Relaxed crystal structures

La23CmCu24Bi32 (I-4), relaxed in r2SCAN+rVV10:
{"group": "I-4", "cell": {"a": 14.162, "c": 20.042}, "sites": [["Cm", "2a", 0, 0, 0], ["La", "2b", 0, 0, 0.5], ["La", "2c", 0, 0.5, 0.25], ["La", "2d", 0, 0.5, 0.75], ["La", "8g", 0.2496, 0.2496, 0.8752], ["La", "8g", 0.0624, 0.6877, 0.9375], ["La", "8g", 0.5625, 0.6874, 0.1876], ["La", "8g", 0.0625, 0.6874, 0.4374], ["La", "8g", 0.5624, 0.6874, 0.6875], ["Cu", "4e", 0, 0, 0.2499], ["Cu", "4f", 0, 0.5, 0.0002], ["Cu", "8g", 0.2498, 0.2498, 0.1249], ["Cu", "8g", 0.8154, 0.939, 0.9383], ["Cu", "8g", 0.3125, 0.9376, 0.1875], ["Cu", "8g", 0.8124, 0.9375, 0.4375], ["Cu", "8g", 0.3126, 0.9373, 0.6874], ["Bi", "8g", 0.9563, 0.8756, 0.8534], ["Bi", "8g", 0.4556, 0.875, 0.1027], ["Bi", "8g", 0.9554, 0.875, 0.3528], ["Bi", "8g", 0.4556, 0.8742, 0.6026], ["Bi", "8g", 0.2039, 0.8755, 0.978], ["Bi", "8g", 0.7056, 0.875, 0.2278], ["Bi", "8g", 0.2055, 0.8748, 0.4777], ["Bi", "8g", 0.7056, 0.875, 0.7278]]}

La23EuCu23ZnBi32 (P1), relaxed in r2SCAN+rVV10:
{"group": "P1", "cell": {"a": 14.195, "b": 14.186, "c": 14.193, "alpha": 59.97, "beta": 90.03, "gamma": 120.04}, "sites": [["Eu", "1a", -0.0018, -0.0022, -0.003], ["La", "1a", 0.5, -0.0002, 0.5002], ["La", "1a", 0.2496, 0.5004, 0.2506], ["La", "1a", 0.7501, 0.4997, 0.75], ["La", "1a", 0.1244, -0.0022, 0.3794], ["La", "1a", 0.3756, 0.4997, 0.6241], ["La", "1a", 0.6255, 0, 0.875], ["La", "1a", 0.8749, 0.5005, 0.1247], ["La", "1a", -0.001, 0.3732, 0.7504], ["La", "1a", 0.7507, 0.7506, 0.8753], ["La", "1a", 0.8748, 0.6247, 0.3744], ["La", "1a", 0.3793, 0.2516, -0.0022], ["La", "1a", 0.7497, 0.8751, 0.5007], ["La", "1a", 0.5004, 0.2501, 0.6248], ["La", "1a", 0.6249, 0.1249, 0.1249], ["La", "1a", 0.125, 0.75, 0.75], ["La", "1a", 0.5008, 0.3753, 0.2501], ["La", "1a", 0.2505, 0.7495, 0.3755], ["La", "1a", 0.3751, 0.6254, 0.8746], ["La", "1a", 0.875, 0.2497, 0.5006], ["La", "1a", 0.2499, 0.8756, -0.001], ["La", "1a", -0.0031, 0.2515, 0.1244], ["La", "1a", 0.1247, 0.1247, 0.6259], ["La", "1a", 0.6246, 0.75, 0.2488], ["Cu", "1a", 0.2502, 0.0002, 0.7498], ["Cu", "1a", 0.7493, 0, 0.2498], ["Cu", "1a", 0, 0.4999, 0.5], ["Cu", "1a", 0.5009, 0.5007, -0.0008], ["Cu", "1a", 0.3752, -0.0002, 0.1251], ["Cu", "1a", 0.1248, 0.5005, 0.8748], ["Cu", "1a", 0.8751, 0.0003, 0.6251], ["Cu", "1a", 0.6251, 0.5003, 0.3745], ["Cu", "1a", 0.7493, 0.8752, -0.0002], ["Cu", "1a", -0.0009, 0.7485, 0.1242], ["Zn", "1a", 0.1233, 0.1231, 0.124], ["Cu", "1a", 0.1262, 0.2504, 0.7492], ["Cu", "1a", 0.5006, 0.3754, 0.749], ["Cu", "1a", 0.7495, 0.2492, 0.8754], ["Cu", "1a", 0.8754, 0.6249, 0.8749], ["Cu", "1a", 0.8747, 0.7493, 0.5011], ["Cu", "1a", 0.25, 0.8746, 0.5003], ["Cu", "1a", 0.4998, 0.7498, 0.6249], ["Cu", "1a", 0.625, 0.1248, 0.6249], ["Cu", "1a", 0.6248, 0.2497, 0.2502], ["Cu", "1a", -0.0002, 0.3751, 0.2502], ["Cu", "1a", 0.2499, 0.2499, 0.3755], ["Cu", "1a", 0.3751, 0.6251, 0.3747], ["Cu", "1a", 0.3748, 0.7498, -0.0001], ["Bi", "1a", 0.8083, 0.0807, 0.0221], ["Bi", "1a", 0.0223, 0.83, 0.8967], ["Bi", "1a", 0.8936, 0.916, 0.2751], ["Bi", "1a", 0.2731, 0.1699, 0.808], ["Bi", "1a", 0.5586, 0.5809, 0.7717], ["Bi", "1a", 0.7722, 0.3305, 0.6472], ["Bi", "1a", 0.6476, 0.4196, 0.0223], ["Bi", "1a", 0.0222, 0.6689, 0.5584], ["Bi", "1a", 0.3086, 0.0808, 0.5224], ["Bi", "1a", 0.5224, 0.8303, 0.3972], ["Bi", "1a", 0.3973, 0.9194, 0.7722], ["Bi", "1a", 0.7717, 0.1693, 0.3086], ["Bi", "1a", 0.0585, 0.5807, 0.2723], ["Bi", "1a", 0.2738, 0.3324, 0.1475], ["Bi", "1a", 0.1472, 0.4194, 0.5223], ["Bi", "1a", 0.5214, 0.6689, 0.0582], ["Bi", "1a", 0.1837, 0.3326, 0.8942], ["Bi", "1a", 0.8973, 0.0803, 0.7726], ["Bi", "1a", 0.7726, 0.67, 0.147], ["Bi", "1a", 0.147, 0.9168, 0.1833], ["Bi", "1a", 0.9327, 0.8301, 0.6477], ["Bi", "1a", 0.6477, 0.5809, 0.5216], ["Bi", "1a", 0.5226, 0.1691, 0.897], ["Bi", "1a", 0.897, 0.4197, 0.9325], ["Bi", "1a", 0.6834, 0.3305, 0.3973], ["Bi", "1a", 0.3971, 0.0804, 0.2723], ["Bi", "1a", 0.2721, 0.6688, 0.6475], ["Bi", "1a", 0.6472, 0.9193, 0.6833], ["Bi", "1a", 0.4331, 0.8307, 0.1468], ["Bi", "1a", 0.1473, 0.5806, 0.0224], ["Bi", "1a", 0.0222, 0.1694, 0.3973], ["Bi", "1a", 0.3973, 0.4195, 0.4329]]}

La3Cu3Bi4 (I-43d), relaxed in HSEsol:
{"group": "I-43d", "cell": {"a": 9.956}, "sites": [["La", "12a", 0.375, 0, 0.25], ["Cu", "12b", 0.875, 0, 0.25], ["Bi", "16c", 0.0807, 0.0807, 0.0807]]}

La24MnPdCu22Bi32 (I-4), relaxed in r2SCAN+rVV10:
{"group": "I-4", "cell": {"a": 14.203, "c": 20.105}, "sites": [["Mn", "2a", 0, 0, 0], ["Cu", "2b", 0, 0, 0.5], ["Pd", "2c", 0, 0.5, 0.25], ["Cu", "2d", 0, 0.5, 0.75], ["Cu", "8g", 0.2511, 0.2501, 0.8744], ["Cu", "8g", 0.8127, 0.9376, 0.6873], ["Cu", "8g", 0.3135, 0.9374, 0.9379], ["Cu", "8g", 0.8123, 0.9373, 0.1883], ["Cu", "8g", 0.3123, 0.9374, 0.4375], ["La", "4e", 0, 0, 0.2501], ["La", "4f", 0, 0.5, -0.0003], ["La", "8g", 0.2495, 0.2496, 0.6247], ["La", "8g", 0.0628, 0.688, 0.6874], ["La", "8g", 0.5624, 0.6874, 0.9377], ["La", "8g", 0.0611, 0.6844, 0.188], ["La", "8g", 0.5638, 0.6941, 0.4356], ["Bi", "8g", 0.9558, 0.8752, 0.6028], ["Bi", "8g", 0.4551, 0.8726, 0.8553], ["Bi", "8g", 0.9545, 0.8731, 0.1025], ["Bi", "8g", 0.4547, 0.8756, 0.3521], ["Bi", "8g", 0.2057, 0.8754, 0.7277], ["Bi", "8g", 0.7054, 0.8749, 0.9777], ["Bi", "8g", 0.2046, 0.8743, 0.2279], ["Bi", "8g", 0.7062, 0.8754, 0.4775]]}

LiLa6Cu5Bi8 (I-4), relaxed in r2SCAN+rVV10:
{"group": "I-4", "cell": {"a": 10.045, "c": 10.06}, "sites": [["Li", "2a", 0, 0, 0], ["La", "2b", 0, 0, 0.5], ["La", "2c", 0, 0.5, 0.25], ["Cu", "2d", 0, 0.5, 0.75], ["La", "8g", 0.3711, 0.7538, 0.3735], ["Cu", "8g", 0.877, 0.7507, 0.3749], ["Bi", "8g", 0.0815, 0.8287, 0.2037], ["Bi", "8g", 0.3304, 0.0807, 0.4549]]}

La23CmCu23AuBi32 (P1), relaxed in r2SCAN+rVV10:
{"group": "P1", "cell": {"a": 14.183, "b": 14.191, "c": 14.182, "alpha": 60, "beta": 90.05, "gamma": 120.02}, "sites": [["Cm", "1a", 0.0004, -0.0021, -0.0012], ["La", "1a", 0.4999, 0.0001, 0.4998], ["La", "1a", 0.2497, 0.5007, 0.2504], ["La", "1a", 0.7496, 0.4994, 0.7507], ["La", "1a", 0.1231, -0.0016, 0.3759], ["La", "1a", 0.3758, 0.5002, 0.6241], ["La", "1a", 0.6259, 0, 0.8755], ["La", "1a", 0.875, 0.5002, 0.1249], ["La", "1a", -0.0009, 0.3753, 0.7494], ["La", "1a", 0.7507, 0.7506, 0.875], ["La", "1a", 0.8741, 0.6232, 0.3759], ["La", "1a", 0.3769, 0.2514, 0.0001], ["La", "1a", 0.7494, 0.8746, 0.5013], ["La", "1a", 0.4995, 0.2497, 0.6254], ["La", "1a", 0.6251, 0.1248, 0.125], ["La", "1a", 0.1249, 0.7506, 0.7498], ["La", "1a", 0.501, 0.3754, 0.2502], ["La", "1a", 0.2505, 0.7488, 0.3763], ["La", "1a", 0.376, 0.6269, 0.8743], ["La", "1a", 0.8753, 0.25, 0.4998], ["La", "1a", 0.2502, 0.8744, -0.0007], ["La", "1a", 0.9995, 0.2516, 0.1233], ["La", "1a", 0.1251, 0.1249, 0.6251], ["La", "1a", 0.6238, 0.7493, 0.2497], ["Cu", "1a", 0.25, 0.0005, 0.7499], ["Cu", "1a", 0.7496, -0.0002, 0.2502], ["Cu", "1a", 0, 0.4997, 0.4998], ["Cu", "1a", 0.5015, 0.5014, -0.0004], ["Cu", "1a", 0.3753, -0.0003, 0.1249], ["Cu", "1a", 0.1246, 0.5013, 0.8743], ["Cu", "1a", 0.8756, 0.0004, 0.6252], ["Cu", "1a", 0.6251, 0.5, 0.3751], ["Cu", "1a", 0.7542, 0.8766, 0.0008], ["Cu", "1a", 0.0001, 0.7528, 0.1228], ["Au", "1a", 0.1223, 0.1234, 0.1214], ["Cu", "1a", 0.1227, 0.2459, 0.7531], ["Cu", "1a", 0.4995, 0.3744, 0.7507], ["Cu", "1a", 0.7498, 0.2493, 0.8755], ["Cu", "1a", 0.875, 0.6251, 0.8751], ["Cu", "1a", 0.8742, 0.7484, 0.5019], ["Cu", "1a", 0.2498, 0.8753, 0.4997], ["Cu", "1a", 0.4999, 0.7501, 0.6251], ["Cu", "1a", 0.6251, 0.1251, 0.6251], ["Cu", "1a", 0.6248, 0.2496, 0.25], ["Cu", "1a", 0, 0.3748, 0.2501], ["Cu", "1a", 0.2501, 0.25, 0.3752], ["Cu", "1a", 0.3748, 0.6246, 0.3753], ["Cu", "1a", 0.3757, 0.7502, -0.0001], ["Bi", "1a", 0.8103, 0.0806, 0.0226], ["Bi", "1a", 0.0223, 0.8313, 0.8971], ["Bi", "1a", 0.8882, 0.9099, 0.2775], ["Bi", "1a", 0.2706, 0.1681, 0.8103], ["Bi", "1a", 0.5586, 0.5809, 0.7722], ["Bi", "1a", 0.7718, 0.3298, 0.6475], ["Bi", "1a", 0.6478, 0.4199, 0.0224], ["Bi", "1a", 0.022, 0.669, 0.5587], ["Bi", "1a", 0.3081, 0.0806, 0.522], ["Bi", "1a", 0.5224, 0.8305, 0.3974], ["Bi", "1a", 0.3978, 0.9202, 0.7718], ["Bi", "1a", 0.7722, 0.1693, 0.3083], ["Bi", "1a", 0.0579, 0.5806, 0.2717], ["Bi", "1a", 0.2766, 0.3375, 0.1469], ["Bi", "1a", 0.1471, 0.4184, 0.5234], ["Bi", "1a", 0.5239, 0.6709, 0.058], ["Bi", "1a", 0.186, 0.3388, 0.8881], ["Bi", "1a", 0.8977, 0.0796, 0.7741], ["Bi", "1a", 0.774, 0.6711, 0.1467], ["Bi", "1a", 0.1464, 0.9111, 0.1858], ["Bi", "1a", 0.933, 0.8302, 0.6477], ["Bi", "1a", 0.6467, 0.5796, 0.5231], ["Bi", "1a", 0.5221, 0.1691, 0.8976], ["Bi", "1a", 0.897, 0.4199, 0.9331], ["Bi", "1a", 0.6831, 0.33, 0.3975], ["Bi", "1a", 0.3967, 0.08, 0.2721], ["Bi", "1a", 0.2723, 0.6701, 0.6471], ["Bi", "1a", 0.6477, 0.9202, 0.6833], ["Bi", "1a", 0.4334, 0.8306, 0.1472], ["Bi", "1a", 0.1473, 0.5809, 0.022], ["Bi", "1a", 0.0225, 0.1694, 0.3968], ["Bi", "1a", 0.3971, 0.4191, 0.4334]]}

La22EuThCu24Bi32 (I-4), relaxed in r2SCAN+rVV10:
{"group": "I-4", "cell": {"a": 14.163, "c": 20.04}, "sites": [["Eu", "2a", 0, 0, 0], ["La", "2b", 0, 0, 0.5], ["Th", "2c", 0, 0.5, 0.25], ["La", "2d", 0, 0.5, 0.75], ["La", "8g", 0.2495, 0.2498, 0.8752], ["La", "8g", 0.0622, 0.6881, 0.9379], ["La", "8g", 0.5619, 0.6878, 0.1873], ["La", "8g", 0.0631, 0.6877, 0.438], ["La", "8g", 0.5628, 0.6861, 0.6868], ["Cu", "4e", 0, 0, 0.2502], ["Cu", "4f", 0, 0.5, 0.0002], ["Cu", "8g", 0.2498, 0.2498, 0.1247], ["Cu", "8g", 0.8129, 0.9373, 0.9369], ["Cu", "8g", 0.3122, 0.9375, 0.1876], ["Cu", "8g", 0.8127, 0.9371, 0.4375], ["Cu", "8g", 0.3147, 0.9396, 0.6888], ["Bi", "8g", 0.9556, 0.8747, 0.8526], ["Bi", "8g", 0.4556, 0.8752, 0.1028], ["Bi", "8g", 0.9556, 0.874, 0.3525], ["Bi", "8g", 0.456, 0.8759, 0.6038], ["Bi", "8g", 0.205, 0.8753, 0.978], ["Bi", "8g", 0.7052, 0.8749, 0.2277], ["Bi", "8g", 0.2058, 0.8753, 0.4778], ["Bi", "8g", 0.7051, 0.8748, 0.728]]}
